Relaxed structures from a DFT study of CH3CH2C(O)CCHCCHCH adsorbed on Mo(110)

They can include metastable forms and reference structures, such as a clean host or a free molecule. Learned potentials proposed many of the starting structures, and made any amorphous part.

A slab (C8H8Mo64O), relaxed in rev-vdW-DF2 with the first 32 atoms held:
81
Lattice="10.9074 0 0 -3.6358 10.2836 0 0 0 25" pbc="T T F"
Mo 0 0 6
Mo 2.727 0 6
Mo 5.454 0 6
Mo 8.181 0 6
Mo -0.909 2.571 6
Mo 1.818 2.571 6
Mo 4.545 2.571 6
Mo 7.272 2.571 6
Mo -1.818 5.142 6
Mo 0.909 5.142 6
Mo 3.636 5.142 6
Mo 6.363 5.142 6
Mo -2.727 7.713 6
Mo 0 7.713 6
Mo 2.727 7.713 6
Mo 5.454 7.713 6
Mo 0.909 1.285 8.226
Mo 3.636 1.285 8.226
Mo 6.363 1.285 8.226
Mo 9.089 1.285 8.226
Mo 0 3.856 8.226
Mo 2.727 3.856 8.226
Mo 5.454 3.856 8.226
Mo 8.181 3.856 8.226
Mo -0.909 6.427 8.226
Mo 1.818 6.427 8.226
Mo 4.545 6.427 8.226
Mo 7.272 6.427 8.226
Mo -1.818 8.998 8.226
Mo 0.909 8.998 8.226
Mo 3.636 8.998 8.226
Mo 6.363 8.998 8.226
Mo 5.471 0.03 10.422
Mo 4.562 2.603 10.433
Mo 9.075 5.138 10.446
Mo 3.641 5.159 10.441
Mo 1.842 2.558 10.482
Mo 7.282 2.575 10.45
Mo 9.996 2.565 10.466
Mo 0.919 5.144 10.501
Mo 6.367 5.144 10.46
Mo -2.723 7.702 10.466
Mo 0 7.712 10.499
Mo 2.73 7.719 10.461
Mo 5.456 7.701 10.457
Mo -0.899 10.28 10.495
Mo 4.551 10.275 10.451
Mo 7.269 10.265 10.453
Mo 6.402 1.27 12.581
Mo 9.043 1.256 12.613
Mo -0.073 3.763 12.603
Mo 5.47 3.838 12.577
Mo 8.164 3.83 12.603
Mo 4.496 6.393 12.583
Mo 7.293 6.409 12.603
Mo 1.021 9.018 12.639
Mo 3.677 8.981 12.612
Mo 6.346 8.965 12.598
Mo 0.812 1.178 12.673
Mo 3.702 1.306 12.661
Mo 2.705 3.805 12.677
Mo -0.97 6.408 12.666
Mo 1.815 6.37 12.695
Mo -1.851 8.952 12.706
C 1.291 3.014 14.126
C 2.329 0.705 14.184
O 0.429 6.422 14.319
C -0.368 8.675 14.295
C 2.385 2.118 14.552
C -0.255 10.091 14.615
C 0.597 7.736 14.738
H 0.787 3.549 14.957
H 3.366 7.186 15.347
H 4.039 0.152 15.429
H 2.942 2.385 15.466
H 2.339 5.902 16.029
C 1.409 7.879 16.005
C 2.62 6.96 16.13
H 1.722 8.928 16.113
H 0.71 7.673 16.84
H 3.106 7.097 17.106

A slab (C8H8Mo64O), relaxed in rev-vdW-DF2 with the first 32 atoms held:
81
Lattice="10.9074 0 0 -3.6358 10.2836 0 0 0 25" pbc="T T F"
Mo 0 0 6
Mo 2.727 0 6
Mo 5.454 0 6
Mo 8.181 0 6
Mo -0.909 2.571 6
Mo 1.818 2.571 6
Mo 4.545 2.571 6
Mo 7.272 2.571 6
Mo -1.818 5.142 6
Mo 0.909 5.142 6
Mo 3.636 5.142 6
Mo 6.363 5.142 6
Mo -2.727 7.713 6
Mo 0 7.713 6
Mo 2.727 7.713 6
Mo 5.454 7.713 6
Mo 0.909 1.285 8.226
Mo 3.636 1.285 8.226
Mo 6.363 1.285 8.226
Mo 9.089 1.285 8.226
Mo 0 3.856 8.226
Mo 2.727 3.856 8.226
Mo 5.454 3.856 8.226
Mo 8.181 3.856 8.226
Mo -0.909 6.427 8.226
Mo 1.818 6.427 8.226
Mo 4.545 6.427 8.226
Mo 7.272 6.427 8.226
Mo -1.818 8.998 8.226
Mo 0.909 8.998 8.226
Mo 3.636 8.998 8.226
Mo 6.363 8.998 8.226
Mo 1.845 2.584 10.428
Mo 7.282 2.581 10.437
Mo -0.019 7.682 10.429
Mo 5.435 7.688 10.434
Mo 8.157 7.69 10.443
Mo 2.73 -0.001 10.476
Mo 5.454 0.004 10.487
Mo -0.904 2.562 10.47
Mo 4.572 2.574 10.452
Mo 0.906 5.134 10.462
Mo 3.635 5.135 10.463
Mo 6.356 5.133 10.464
Mo 9.084 5.13 10.459
Mo 2.723 7.712 10.472
Mo -3.624 10.263 10.464
Mo 4.54 10.273 10.502
Mo 0.864 1.323 12.643
Mo 9.066 1.369 12.595
Mo 5.461 3.839 12.603
Mo 0.013 3.87 12.599
Mo 2.734 3.85 12.597
Mo 8.167 3.868 12.598
Mo -0.897 6.416 12.61
Mo 1.826 6.418 12.613
Mo 4.553 6.465 12.602
Mo 7.285 6.456 12.601
Mo 0.914 8.932 12.645
Mo 3.571 1.311 12.67
Mo 6.331 1.318 12.684
Mo -1.737 8.944 12.666
Mo 3.701 8.964 12.704
Mo 6.411 9.02 12.678
C 10.434 0.254 14.163
C 4.544 0.004 14.339
C 2.036 0.088 14.276
O 3.311 10.247 14.338
H 9.577 0.741 14.708
C 5.8 0.507 14.836
C 0.788 0.607 14.781
C 3.304 0.556 14.814
H 0.795 1.292 15.645
H 7.655 2.521 15.595
H 3.277 1.259 15.66
C 5.945 1.279 16.124
H 5.204 2.095 16.126
C 7.337 1.838 16.4
H 8.083 1.034 16.48
H 5.648 0.597 16.945
H 7.339 2.401 17.343

A slab (C8H8Mo64O), relaxed in rev-vdW-DF2 with the first 32 atoms held:
81
Lattice="10.9074 0 0 -3.6358 10.2836 0 0 0 25" pbc="T T F"
Mo 0 0 6
Mo 2.727 0 6
Mo 5.454 0 6
Mo 8.181 0 6
Mo -0.909 2.571 6
Mo 1.818 2.571 6
Mo 4.545 2.571 6
Mo 7.272 2.571 6
Mo -1.818 5.142 6
Mo 0.909 5.142 6
Mo 3.636 5.142 6
Mo 6.363 5.142 6
Mo -2.727 7.713 6
Mo 0 7.713 6
Mo 2.727 7.713 6
Mo 5.454 7.713 6
Mo 0.909 1.285 8.226
Mo 3.636 1.285 8.226
Mo 6.363 1.285 8.226
Mo 9.089 1.285 8.226
Mo 0 3.856 8.226
Mo 2.727 3.856 8.226
Mo 5.454 3.856 8.226
Mo 8.181 3.856 8.226
Mo -0.909 6.427 8.226
Mo 1.818 6.427 8.226
Mo 4.545 6.427 8.226
Mo 7.272 6.427 8.226
Mo -1.818 8.998 8.226
Mo 0.909 8.998 8.226
Mo 3.636 8.998 8.226
Mo 6.363 8.998 8.226
Mo 8.187 0.015 10.436
Mo 1.805 2.541 10.443
Mo 0.886 5.113 10.429
Mo 6.365 5.171 10.428
Mo -0.927 10.258 10.433
Mo 4.521 2.575 10.464
Mo 7.261 2.572 10.472
Mo 9.99 2.562 10.459
Mo 3.634 5.145 10.477
Mo 9.083 5.136 10.462
Mo 0 7.708 10.471
Mo 2.731 7.713 10.487
Mo 5.448 7.739 10.452
Mo 8.174 7.71 10.462
Mo 1.81 10.277 10.502
Mo 7.266 10.274 10.464
Mo 0.932 1.307 12.601
Mo 6.452 1.291 12.6
Mo 9.107 1.278 12.598
Mo 5.504 3.825 12.646
Mo -0.014 3.864 12.61
Mo 8.189 3.872 12.6
Mo -0.922 6.431 12.613
Mo 1.753 6.408 12.646
Mo 7.263 6.431 12.597
Mo -1.786 9.018 12.601
Mo 6.345 9 12.603
Mo 3.641 1.337 12.679
Mo 2.649 3.915 12.667
Mo 4.59 6.373 12.671
Mo 0.85 9.046 12.7
Mo 3.679 8.978 12.681
C 4.942 2.207 14.167
C 3.949 4.519 14.279
C 3.027 6.852 14.342
O 2.193 9.11 14.321
H 5.685 1.56 14.717
C 4.855 3.515 14.785
C 3.966 5.872 14.815
C 3.105 8.215 14.809
H 5.498 3.749 15.647
H 4.64 6.087 15.659
H 3.971 9.751 15.994
C 3.78 8.668 16.074
H 4.761 8.177 16.17
H 1.931 8.88 17.212
C 2.902 8.371 17.3
H 2.713 7.292 17.396
H 3.391 8.72 18.221

A slab (C8H8Mo64O), relaxed in rev-vdW-DF2 with the first 32 atoms held:
81
Lattice="10.9074 0 0 -3.6358 10.2836 0 0 0 25" pbc="T T F"
Mo 0 0 6
Mo 2.727 0 6
Mo 5.454 0 6
Mo 8.181 0 6
Mo -0.909 2.571 6
Mo 1.818 2.571 6
Mo 4.545 2.571 6
Mo 7.272 2.571 6
Mo -1.818 5.142 6
Mo 0.909 5.142 6
Mo 3.636 5.142 6
Mo 6.363 5.142 6
Mo -2.727 7.713 6
Mo 0 7.713 6
Mo 2.727 7.713 6
Mo 5.454 7.713 6
Mo 0.909 1.285 8.226
Mo 3.636 1.285 8.226
Mo 6.363 1.285 8.226
Mo 9.089 1.285 8.226
Mo 0 3.856 8.226
Mo 2.727 3.856 8.226
Mo 5.454 3.856 8.226
Mo 8.181 3.856 8.226
Mo -0.909 6.427 8.226
Mo 1.818 6.427 8.226
Mo 4.545 6.427 8.226
Mo 7.272 6.427 8.226
Mo -1.818 8.998 8.226
Mo 0.909 8.998 8.226
Mo 3.636 8.998 8.226
Mo 6.363 8.998 8.226
Mo 0.933 5.169 10.42
Mo 3.661 5.168 10.434
Mo 6.378 5.152 10.442
Mo 4.546 10.27 10.447
Mo 1.813 2.578 10.493
Mo 4.524 2.589 10.481
Mo 7.27 2.582 10.502
Mo 9.998 2.57 10.498
Mo -1.814 5.148 10.46
Mo -0.01 7.716 10.452
Mo 2.728 7.724 10.45
Mo 5.455 7.717 10.46
Mo 8.169 7.71 10.456
Mo -0.925 10.275 10.452
Mo 1.813 10.28 10.466
Mo 7.26 10.282 10.466
Mo 6.297 1.186 12.603
Mo -0.019 3.964 12.632
Mo 4.523 6.437 12.578
Mo 7.258 6.368 12.589
Mo -0.945 6.458 12.616
Mo 1.788 6.459 12.579
Mo 0.897 8.943 12.612
Mo -1.844 8.968 12.598
Mo 3.616 8.974 12.603
Mo 6.339 9.008 12.601
Mo 0.876 1.235 12.706
Mo 3.565 1.159 12.672
Mo 9.09 1.221 12.668
Mo 5.409 3.821 12.68
Mo 8.129 3.842 12.697
Mo 2.725 3.925 12.66
C 5.137 2.222 14.128
C 2.613 2.432 14.184
C 0.12 2.538 14.291
O 8.631 2.552 14.31
C 3.927 2.953 14.555
C 1.413 3.123 14.613
C -1.086 3.169 14.696
H 5.814 1.934 14.958
H 1.512 3.859 15.428
H 3.994 3.566 15.47
H 8.759 4.662 15.784
C -1.245 4.045 15.914
H -0.397 4.744 15.984
H 8.7 2.502 17.119
C 9.551 3.195 17.188
H -0.445 2.599 17.343
H 9.403 3.835 18.069

A slab (C8H8Mo64O), relaxed in rev-vdW-DF2 with the first 32 atoms held:
81
Lattice="10.9074 0 0 -3.6358 10.2836 0 0 0 25" pbc="T T F"
Mo 0 0 6
Mo 2.727 0 6
Mo 5.454 0 6
Mo 8.181 0 6
Mo -0.909 2.571 6
Mo 1.818 2.571 6
Mo 4.545 2.571 6
Mo 7.272 2.571 6
Mo -1.818 5.142 6
Mo 0.909 5.142 6
Mo 3.636 5.142 6
Mo 6.363 5.142 6
Mo -2.727 7.713 6
Mo 0 7.713 6
Mo 2.727 7.713 6
Mo 5.454 7.713 6
Mo 0.909 1.285 8.226
Mo 3.636 1.285 8.226
Mo 6.363 1.285 8.226
Mo 9.089 1.285 8.226
Mo 0 3.856 8.226
Mo 2.727 3.856 8.226
Mo 5.454 3.856 8.226
Mo 8.181 3.856 8.226
Mo -0.909 6.427 8.226
Mo 1.818 6.427 8.226
Mo 4.545 6.427 8.226
Mo 7.272 6.427 8.226
Mo -1.818 8.998 8.226
Mo 0.909 8.998 8.226
Mo 3.636 8.998 8.226
Mo 6.363 8.998 8.226
Mo 8.197 0.005 10.44
Mo 1.807 2.534 10.438
Mo 0.882 5.112 10.416
Mo 6.363 5.166 10.44
Mo -0.913 10.263 10.442
Mo 4.524 2.578 10.478
Mo 7.262 2.585 10.468
Mo 9.986 2.567 10.457
Mo 3.63 5.145 10.482
Mo 9.075 5.146 10.457
Mo 0 7.7 10.467
Mo 2.724 7.711 10.498
Mo 5.453 7.723 10.469
Mo 8.177 7.717 10.46
Mo -3.634 10.278 10.46
Mo 1.808 10.277 10.494
Mo 0.932 1.299 12.587
Mo 6.459 1.309 12.573
Mo 9.111 1.292 12.599
Mo -0.053 3.863 12.578
Mo 2.652 3.871 12.626
Mo 8.191 3.888 12.615
Mo -0.948 6.438 12.611
Mo 7.289 6.44 12.602
Mo -1.78 9.025 12.592
Mo 6.349 9.022 12.601
Mo 3.671 1.319 12.69
Mo 5.483 3.913 12.702
Mo 1.724 6.369 12.658
Mo 4.58 6.509 12.676
Mo 3.696 9.016 12.672
Mo 0.91 9.057 12.697
C 5.052 2.142 14.163
C 3.941 4.327 14.239
C 3.119 6.724 14.305
O 2.3 8.976 14.319
H 5.847 1.545 14.695
C 3.016 5.332 14.704
C 2.127 7.66 14.725
C 4.797 3.382 14.857
H -0.62 8.294 15.326
H 2.399 5.053 15.57
H 5.315 3.61 15.8
C 1.303 7.512 15.986
H 0.95 6.473 16.065
C 0.124 8.47 16.124
H 0.442 9.52 16.061
H 2 7.673 16.832
H -0.379 8.319 17.09
